Relaxed structures: P4/mmm FePt(001) on Pnma Ba3GeO(010)

8 cells of FePt(001) on 1 of Ba3GeO(010), with [1-10] along [001]; the film is strained by −1.7% and −2.7% in the plane and +2.4% along its normal. The learned potential PET-MAD placed the film on the substrate, for up to three pairs of terminations. DFT then relaxed up to 6 Å on each side of the interface, with the rest of the substrate held and the rest of the film rigid, and the same atoms of each slab alone.

The interface (30 Ba, 32 Fe, 10 Ge, 10 O and 32 Pt atoms), relaxed in r2SCAN+rVV10:
114
Lattice="7.5074 0 0 0 7.5859 0 0 0 56" pbc="T T F"
Ba 5.199 1.669 7.342
O 4.145 3.684 7.28
Ba 5.694 5.381 7.449
Ba 2.91 3.92 9.419
Ba 0.664 0.147 9.6
Ge 7.208 3.423 9.577
Ge 3.862 7.307 9.676
Ba 5.333 1.646 11.832
Ba 5.843 5.399 11.807
O 0.057 7.572 12.162
O 3.684 3.782 12.256
Ba 1.61 2.164 12.652
Ba 2.143 5.957 12.652
Ge 3.682 0.236 14.925
Ba 4.296 3.687 14.925
Ge 0.071 4.029 14.925
Ba 6.965 7.48 14.925
Ba 1.61 2.164 17.197
Ba 2.143 5.957 17.197
O 0 0 17.6
O 3.754 3.793 17.6
Ba 5.364 1.629 18.002
Ba 5.897 5.422 18.002
Ba 0.542 0.106 20.275
Ge 7.436 3.557 20.275
Ba 3.212 3.899 20.275
Ge 3.825 7.35 20.275
Ba 5.364 1.629 22.548
Ba 5.897 5.422 22.548
O 0 0 22.95
O 3.754 3.793 22.95
Ba 1.61 2.164 23.353
Ba 2.143 5.957 23.353
Ge 3.682 0.236 25.625
Ba 4.296 3.687 25.625
Ge 0.071 4.029 25.625
Ba 6.965 7.48 25.625
Ba 1.61 2.164 27.898
Ba 2.143 5.957 27.898
O 7.43 0.13 28.028
O 3.827 3.922 28.008
Ba 5.44 1.864 28.656
Ba 5.804 5.653 28.665
Ge 7.467 3.688 30.719
Ge 3.8 7.48 30.704
Ba 1.245 1.093 32.136
Ba 2.421 4.992 32.453
Ba 5.145 2.197 32.708
Ba 6.122 6.02 32.69
O 4.613 4.502 33.964
Fe 0.082 1.78 35.441
Fe 5.79 3.792 35.421
Fe 3.861 5.681 35.401
Fe 1.912 7.47 35.428
Fe 3.652 1.679 35.531
Fe 1.827 3.588 35.5
Fe 0.098 5.625 35.509
Fe 5.717 7.51 35.513
Pt 5.671 1.808 37.27
Pt 0.038 3.69 37.341
Pt 3.797 3.686 37.291
Pt 1.938 5.577 37.314
Pt 5.675 5.589 37.331
Pt 0.051 7.483 37.339
Pt 3.796 7.471 37.341
Pt 1.904 1.783 37.386
Fe 0.018 1.794 39.242
Fe 3.811 1.795 39.232
Fe 1.923 3.69 39.236
Fe 5.667 3.689 39.233
Fe 0.043 5.585 39.232
Fe 3.808 5.578 39.238
Fe 1.922 7.472 39.244
Fe 5.674 7.491 39.228
Pt 1.92 1.793 41.131
Pt 5.673 1.793 41.131
Pt 0.043 3.69 41.131
Pt 3.797 3.69 41.131
Pt 1.92 5.586 41.131
Pt 5.673 5.586 41.131
Pt 0.043 7.483 41.131
Pt 3.797 7.483 41.131
Fe 0.043 1.793 43.03
Fe 3.797 1.793 43.03
Fe 1.92 3.69 43.03
Fe 5.673 3.69 43.03
Fe 0.043 5.586 43.03
Fe 3.797 5.586 43.03
Fe 1.92 7.483 43.03
Fe 5.673 7.483 43.03
Pt 1.92 1.793 44.929
Pt 5.673 1.793 44.929
Pt 0.043 3.69 44.929
Pt 3.797 3.69 44.929
Pt 1.92 5.586 44.929
Pt 5.673 5.586 44.929
Pt 0.043 7.483 44.929
Pt 3.797 7.483 44.929
Fe 0.043 1.793 46.828
Fe 3.797 1.793 46.828
Fe 1.92 3.69 46.828
Fe 5.673 3.69 46.828
Fe 0.043 5.586 46.828
Fe 3.797 5.586 46.828
Fe 1.92 7.483 46.828
Fe 5.673 7.483 46.828
Pt 1.92 1.793 48.726
Pt 5.673 1.793 48.726
Pt 0.043 3.69 48.726
Pt 3.797 3.69 48.726
Pt 1.92 5.586 48.726
Pt 5.673 5.586 48.726
Pt 0.043 7.483 48.726
Pt 3.797 7.483 48.726

The slab of Pnma Ba3GeO(010) alone (30 Ba, 10 Ge and 10 O atoms), relaxed in r2SCAN+rVV10:
50
Lattice="7.5074 0 0 0 7.5859 0 0 0 40.32" pbc="T T F"
Ba 5.199 1.669 7.22
O 4.145 3.684 7.158
Ba 5.694 5.381 7.327
Ba 2.91 3.92 9.298
Ba 0.664 0.147 9.478
Ge 7.208 3.423 9.456
Ge 3.862 7.307 9.554
Ba 5.333 1.646 11.71
Ba 5.843 5.399 11.685
O 0.057 7.572 12.04
O 3.684 3.782 12.135
Ba 1.61 2.164 12.53
Ba 2.143 5.957 12.53
Ge 3.682 0.236 14.803
Ba 4.296 3.687 14.803
Ge 0.071 4.029 14.803
Ba 6.965 7.48 14.803
Ba 1.61 2.164 17.076
Ba 2.143 5.957 17.076
O 0 0 17.478
O 3.754 3.793 17.478
Ba 5.364 1.629 17.881
Ba 5.897 5.422 17.881
Ba 0.542 0.106 20.153
Ge 7.436 3.557 20.153
Ba 3.212 3.899 20.153
Ge 3.825 7.35 20.153
Ba 5.364 1.629 22.426
Ba 5.897 5.422 22.426
O 0 0 22.829
O 3.754 3.793 22.829
Ba 1.61 2.164 23.231
Ba 2.143 5.957 23.231
Ge 3.682 0.236 25.504
Ba 4.296 3.687 25.504
Ge 0.071 4.029 25.504
Ba 6.965 7.48 25.504
Ba 1.61 2.164 27.776
Ba 2.143 5.957 27.776
O 3.69 3.792 28.172
O 0.057 0 28.28
Ba 5.336 1.67 28.597
Ba 5.818 5.423 28.617
Ba 0.642 0.123 30.808
Ge 3.867 7.33 30.784
Ge 7.192 3.453 30.867
Ba 2.922 3.913 31.028
Ba 5.694 5.405 33.004
Ba 5.204 1.674 33.092
O 4.163 3.702 33.196

The strained slab of P4/mmm FePt(001) alone (32 Fe and 32 Pt atoms), relaxed in r2SCAN+rVV10:
64
Lattice="7.5074 0 0 0 7.5859 0 0 0 26.88" pbc="T T F"
Fe 0.076 1.88 6.826
Fe 3.83 1.88 6.826
Fe 1.953 3.776 6.826
Fe 5.707 3.776 6.826
Fe 0.076 5.673 6.826
Fe 3.83 5.673 6.826
Fe 1.953 7.569 6.826
Fe 5.707 7.569 6.826
Pt 1.953 1.88 8.689
Pt 5.706 1.88 8.689
Pt 0.076 3.776 8.689
Pt 3.83 3.776 8.689
Pt 1.953 5.673 8.689
Pt 5.706 5.673 8.689
Pt 0.076 7.569 8.689
Pt 3.83 7.569 8.689
Fe 0.076 1.88 10.592
Fe 3.83 1.88 10.592
Fe 1.953 3.776 10.592
Fe 5.706 3.776 10.592
Fe 0.076 5.673 10.592
Fe 3.83 5.673 10.592
Fe 1.953 7.569 10.592
Fe 5.706 7.569 10.592
Pt 1.953 1.88 12.491
Pt 5.706 1.88 12.491
Pt 0.076 3.776 12.491
Pt 3.83 3.776 12.491
Pt 1.953 5.673 12.491
Pt 5.706 5.673 12.491
Pt 0.076 7.569 12.491
Pt 3.83 7.569 12.491
Fe 0.076 1.88 14.389
Fe 3.83 1.88 14.389
Fe 1.953 3.776 14.389
Fe 5.706 3.776 14.389
Fe 0.076 5.673 14.389
Fe 3.83 5.673 14.389
Fe 1.953 7.569 14.389
Fe 5.706 7.569 14.389
Pt 1.953 1.88 16.288
Pt 5.706 1.88 16.288
Pt 0.076 3.776 16.288
Pt 3.83 3.776 16.288
Pt 1.953 5.673 16.288
Pt 5.706 5.673 16.288
Pt 0.076 7.569 16.288
Pt 3.83 7.569 16.288
Fe 0.076 1.88 18.187
Fe 3.83 1.88 18.187
Fe 1.953 3.776 18.187
Fe 5.706 3.776 18.187
Fe 0.076 5.673 18.187
Fe 3.83 5.673 18.187
Fe 1.953 7.569 18.187
Fe 5.706 7.569 18.187
Pt 1.953 1.88 20.086
Pt 5.706 1.88 20.086
Pt 0.076 3.776 20.086
Pt 3.83 3.776 20.086
Pt 1.953 5.673 20.086
Pt 5.706 5.673 20.086
Pt 0.076 7.569 20.086
Pt 3.83 7.569 20.086

The interface (30 Ba, 32 Fe, 10 Ge, 10 O and 32 Pt atoms), relaxed in r2SCAN+rVV10:
114
Lattice="7.5074 0 0 0 7.5859 0 0 0 56" pbc="T T F"
O 4.145 3.684 7.117
Ba 5.199 1.669 7.178
Ba 5.694 5.381 7.286
Ba 2.91 3.92 9.256
Ba 0.664 0.147 9.437
Ge 7.208 3.423 9.414
Ge 3.862 7.307 9.513
Ba 5.843 5.399 11.644
Ba 5.333 1.646 11.669
O 0.057 7.572 11.998
O 3.684 3.782 12.093
Ba 1.61 2.164 12.489
Ba 2.143 5.957 12.489
Ge 3.682 0.236 14.761
Ba 4.296 3.687 14.761
Ge 0.071 4.029 14.761
Ba 6.965 7.48 14.761
Ba 1.61 2.164 17.034
Ba 2.143 5.957 17.034
O 0 0 17.437
O 3.754 3.793 17.437
Ba 5.364 1.629 17.839
Ba 5.897 5.422 17.839
Ba 0.542 0.106 20.112
Ge 7.436 3.557 20.112
Ba 3.212 3.899 20.112
Ge 3.825 7.35 20.112
Ba 5.364 1.629 22.385
Ba 5.897 5.422 22.385
O 0 0 22.787
O 3.754 3.793 22.787
Ba 1.61 2.164 23.19
Ba 2.143 5.957 23.19
Ge 3.682 0.236 25.462
Ba 4.296 3.687 25.462
Ge 0.071 4.029 25.462
Ba 6.965 7.48 25.462
Ba 1.61 2.164 27.735
Ba 2.143 5.957 27.735
O 3.764 3.859 27.869
O 7.461 0.092 28.229
Ba 5.723 5.577 28.472
Ba 5.243 1.879 28.673
Ge 7.493 3.665 30.425
Ge 3.693 7.202 30.569
Ba 0.464 0.254 30.764
O 3.898 3.592 32.438
Ba 5.53 5.189 32.804
Ba 1.833 4.543 32.914
Ba 4.537 1.451 33.072
Pt 0.455 0.069 35.704
Pt 2.322 1.965 35.732
Pt 4.201 0.044 35.816
Pt 6.1 1.967 35.776
Pt 0.438 3.858 35.764
Pt 4.207 3.863 35.767
Pt 2.332 5.77 35.779
Pt 6.097 5.769 35.796
Fe 2.3 0.079 37.589
Fe 6.109 0.079 37.595
Fe 0.459 1.949 37.586
Fe 4.199 1.97 37.58
Fe 2.324 3.856 37.581
Fe 6.073 3.859 37.598
Fe 4.204 5.737 37.607
Fe 0.461 5.771 37.59
Pt 0.451 0.069 39.483
Pt 4.204 0.07 39.465
Pt 2.327 1.966 39.472
Pt 6.081 1.965 39.471
Pt 0.451 3.861 39.467
Pt 4.202 3.859 39.482
Pt 2.326 5.757 39.472
Pt 6.083 5.759 39.472
Fe 2.326 0.069 41.368
Fe 6.08 0.069 41.368
Fe 0.449 1.965 41.368
Fe 4.203 1.965 41.368
Fe 2.326 3.862 41.368
Fe 6.08 3.862 41.368
Fe 0.449 5.758 41.368
Fe 4.203 5.758 41.368
Pt 0.449 0.069 43.266
Pt 4.203 0.069 43.266
Pt 2.326 1.965 43.266
Pt 6.08 1.965 43.266
Pt 0.449 3.862 43.266
Pt 4.203 3.862 43.266
Pt 2.326 5.758 43.266
Pt 6.08 5.758 43.266
Fe 2.326 0.069 45.165
Fe 6.08 0.069 45.165
Fe 0.449 1.965 45.165
Fe 4.203 1.965 45.165
Fe 2.326 3.862 45.165
Fe 6.08 3.862 45.165
Fe 0.449 5.758 45.165
Fe 4.203 5.758 45.165
Pt 0.449 0.069 47.064
Pt 4.203 0.069 47.064
Pt 2.326 1.965 47.064
Pt 6.08 1.965 47.064
Pt 0.449 3.862 47.064
Pt 4.203 3.862 47.064
Pt 2.326 5.758 47.064
Pt 6.08 5.758 47.064
Fe 2.326 0.069 48.963
Fe 6.08 0.069 48.963
Fe 0.449 1.965 48.963
Fe 4.203 1.965 48.963
Fe 2.326 3.862 48.963
Fe 6.08 3.862 48.963
Fe 0.449 5.758 48.963
Fe 4.203 5.758 48.963

The strained slab of P4/mmm FePt(001) alone (32 Fe and 32 Pt atoms), relaxed in r2SCAN+rVV10:
64
Lattice="7.5074 0 0 0 7.5859 0 0 0 26.88" pbc="T T F"
Pt 0.477 0.257 6.889
Pt 4.231 0.257 6.889
Pt 2.354 2.154 6.889
Pt 6.108 2.154 6.889
Pt 0.477 4.05 6.889
Pt 4.231 4.05 6.889
Pt 2.354 5.947 6.889
Pt 6.108 5.947 6.889
Fe 2.354 0.258 8.687
Fe 6.108 0.258 8.687
Fe 0.477 2.154 8.687
Fe 4.231 2.154 8.687
Fe 2.354 4.05 8.687
Fe 6.108 4.05 8.687
Fe 0.477 5.947 8.687
Fe 4.231 5.947 8.687
Pt 0.477 0.257 10.603
Pt 4.231 0.257 10.603
Pt 2.354 2.154 10.603
Pt 6.108 2.154 10.603
Pt 0.477 4.05 10.603
Pt 4.231 4.05 10.603
Pt 2.354 5.947 10.603
Pt 6.108 5.947 10.603
Fe 2.354 0.257 12.491
Fe 6.108 0.257 12.491
Fe 0.477 2.154 12.491
Fe 4.231 2.154 12.491
Fe 2.354 4.05 12.491
Fe 6.108 4.05 12.491
Fe 0.477 5.947 12.491
Fe 4.231 5.947 12.491
Pt 0.477 0.257 14.389
Pt 4.231 0.257 14.389
Pt 2.354 2.154 14.389
Pt 6.108 2.154 14.389
Pt 0.477 4.05 14.389
Pt 4.231 4.05 14.389
Pt 2.354 5.947 14.389
Pt 6.108 5.947 14.389
Fe 2.354 0.257 16.288
Fe 6.108 0.257 16.288
Fe 0.477 2.154 16.288
Fe 4.231 2.154 16.288
Fe 2.354 4.05 16.288
Fe 6.108 4.05 16.288
Fe 0.477 5.947 16.288
Fe 4.231 5.947 16.288
Pt 0.477 0.257 18.187
Pt 4.231 0.257 18.187
Pt 2.354 2.154 18.187
Pt 6.108 2.154 18.187
Pt 0.477 4.05 18.187
Pt 4.231 4.05 18.187
Pt 2.354 5.947 18.187
Pt 6.108 5.947 18.187
Fe 2.354 0.257 20.086
Fe 6.108 0.257 20.086
Fe 0.477 2.154 20.086
Fe 4.231 2.154 20.086
Fe 2.354 4.05 20.086
Fe 6.108 4.05 20.086
Fe 0.477 5.947 20.086
Fe 4.231 5.947 20.086
